Relaxed surfaces of Mn (Im-3m)

Miller indices refer to the conventional cell with roughly a = 3.0 Å. A slab's termination, or an adsorbate's site, needn't be the most stable one. Unless it was free, the lattice is the bulk crystal's, which may come from another functional.

A (100) slab (Mn10), relaxed in r2SCAN:
10
Lattice="3.102 0 0 0 3.102 0 0 0 28.2389" pbc="T T F"
Mn 0 0 7.275
Mn 1.551 1.551 8.735
Mn 0 0 10.287
Mn 1.551 1.551 11.787
Mn 0 0 13.33
Mn 1.551 1.551 14.907
Mn 0 0 16.451
Mn 1.551 1.551 17.951
Mn 0 0 19.505
Mn 1.551 1.551 20.965

A (110) slab (Mn14), relaxed in r2SCAN with the first 6 atoms held:
14
Lattice="3.102 0 0 0 4.3868 0 0 0 27.4405" pbc="T T F"
Mn 1.551 0 11.527
Mn 0 2.193 11.527
Mn 0 0 13.72
Mn 1.551 2.193 13.72
Mn 1.551 0 15.914
Mn 0 2.193 15.914
Mn 1.551 0 7.188
Mn 0 2.193 7.188
Mn 0 0 9.312
Mn 1.551 2.193 9.312
Mn 0 0 18.128
Mn 1.551 2.193 18.128
Mn 1.551 0 20.252
Mn 0 2.193 20.252

A (310) slab (Mn22), relaxed in r2SCAN with the first 6 atoms held:
22
Lattice="3.102 0 0 0 9.8093 0 0 0 24.0893" pbc="T T F"
Mn 0 1.962 11.064
Mn 1.551 6.866 11.064
Mn 1.551 3.924 12.045
Mn 0 8.828 12.045
Mn 1.551 0.981 13.026
Mn 0 5.886 13.026
Mn 0 3.858 7.197
Mn 1.551 8.763 7.197
Mn 0 0.972 8.16
Mn 1.551 5.877 8.16
Mn 1.551 2.939 9.053
Mn 0 7.844 9.053
Mn 0 4.889 10.089
Mn 1.551 9.794 10.089
Mn 0 2.958 14
Mn 1.551 7.863 14
Mn 0 0.004 15.036
Mn 1.551 4.908 15.036
Mn 1.551 1.971 15.929
Mn 0 6.876 15.929
Mn 0 3.989 16.893
Mn 1.551 8.894 16.893

A (211) slab (Mn18), relaxed in r2SCAN with the first 6 atoms held:
18
Lattice="4.3868 0 0 0 5.3728 0 0 0 24.411" pbc="T T F"
Mn 2.193 1.791 10.939
Mn 2.193 4.477 10.939
Mn 0 0 12.205
Mn 0 2.686 12.205
Mn 2.193 0.895 13.472
Mn 2.193 3.582 13.472
Mn 0 1.743 7.24
Mn 0 4.429 7.24
Mn 2.193 0.056 8.384
Mn 2.193 2.743 8.384
Mn 0 0.949 9.701
Mn 0 3.635 9.701
Mn 0 1.737 14.71
Mn 0 4.424 14.71
Mn 2.193 2.63 16.027
Mn 2.193 5.316 16.027
Mn 0 0.943 17.17
Mn 0 3.63 17.17

A (411) slab (Mn28), relaxed in r2SCAN with the first 12 atoms held:
28
Lattice="4.3868 0 0 0 9.3059 0 0 0 23.7848" pbc="T T F"
Mn 2.193 4.136 10.065
Mn 0 8.789 10.065
Mn 0 2.068 10.796
Mn 2.193 6.721 10.796
Mn 2.193 0 11.527
Mn 0 4.653 11.527
Mn 2.193 2.585 12.258
Mn 0 7.238 12.258
Mn 0 0.517 12.989
Mn 2.193 5.17 12.989
Mn 0 3.102 13.72
Mn 2.193 7.755 13.72
Mn 2.193 3.001 7.232
Mn 0 7.654 7.232
Mn 0 1.019 7.904
Mn 2.193 5.672 7.904
Mn 0 3.681 8.534
Mn 2.193 8.334 8.534
Mn 2.193 1.528 9.328
Mn 0 6.181 9.328
Mn 2.193 1.057 14.456
Mn 0 5.71 14.456
Mn 2.193 3.557 15.25
Mn 0 8.21 15.25
Mn 0 1.566 15.88
Mn 2.193 6.219 15.88
Mn 0 4.237 16.553
Mn 2.193 8.889 16.553

A (111) slab (Mn14), relaxed in r2SCAN with the first 6 atoms held:
14
Lattice="4.3868 0 0 2.1934 3.7991 0 0 0 25.921" pbc="T T F"
Mn 2.193 1.266 10.722
Mn 4.387 2.533 11.617
Mn 0 0 12.513
Mn 2.193 1.266 13.408
Mn 4.387 2.533 14.304
Mn 0 0 15.199
Mn 0 0 7.228
Mn 2.193 1.266 8.15
Mn 4.387 2.533 8.799
Mn 0 0 9.801
Mn 2.193 1.266 16.12
Mn 4.387 2.533 17.121
Mn 0 0 17.771
Mn 2.193 1.266 18.693

A (321) slab (Mn26), relaxed in r2SCAN with the first 10 atoms held:
26
Lattice="5.3728 0 0 1.7909 6.701 0 0 0 24.2284" pbc="T T F"
Mn 0.895 3.351 10.456
Mn 3.582 3.351 10.456
Mn 1.791 0.957 11.285
Mn 4.477 0.957 11.285
Mn 1.791 5.265 12.114
Mn 4.477 5.265 12.114
Mn 2.686 2.872 12.943
Mn 5.373 2.872 12.943
Mn 0.895 0.479 13.772
Mn 3.582 0.479 13.772
Mn 3.48 6.256 7.257
Mn 6.166 6.256 7.257
Mn 1.789 3.872 8.03
Mn 4.476 3.872 8.03
Mn 2.751 1.472 8.773
Mn 5.438 1.472 8.773
Mn 2.664 5.744 9.659
Mn 5.35 5.744 9.659
Mn 3.605 4.786 14.569
Mn 6.291 4.786 14.569
Mn 1.726 2.357 15.455
Mn 4.412 2.357 15.455
Mn 1.792 6.659 16.199
Mn 4.479 6.659 16.199
Mn 2.788 4.274 16.971
Mn 5.475 4.274 16.971
